Relaxed structures from a DFT study of a free-standing 0.92 nm thick (111) film of CoSi2 (Fm-3m); 9 atomic layers, both faces Si-terminated and cut 0.77 Å above the next Co layer

They can include metastable forms, forms that only their symmetry keeps from distorting, and reference structures, such as a clean host or a free molecule. Many lattices were held, and may come from another functional.

A film (3 Co and 6 Si atoms), relaxed in PBEsol:
9
Lattice="3.757 0 0 1.8785 3.2536 0 0 0 22.7" pbc="T T F"
Si 1.878 1.085 7.577
Co 0 0 8.24
Si 3.757 2.169 9.042
Si 0 0 10.535
Co 3.757 2.169 11.35
Si 1.878 1.085 12.165
Si 3.757 2.169 13.658
Co 1.878 1.085 14.46
Si 0 0 15.123

A film (3 Co and 6 Si atoms), relaxed in r2SCAN:
9
Lattice="3.757 0 0 1.8785 3.2536 0 0 0 22.7" pbc="T T F"
Si 1.878 1.085 7.598
Co 0 0 8.253
Si 3.757 2.169 9.048
Si 0 0 10.548
Co 3.757 2.169 11.35
Si 1.878 1.085 12.152
Si 3.757 2.169 13.652
Co 1.878 1.085 14.447
Si 0 0 15.102
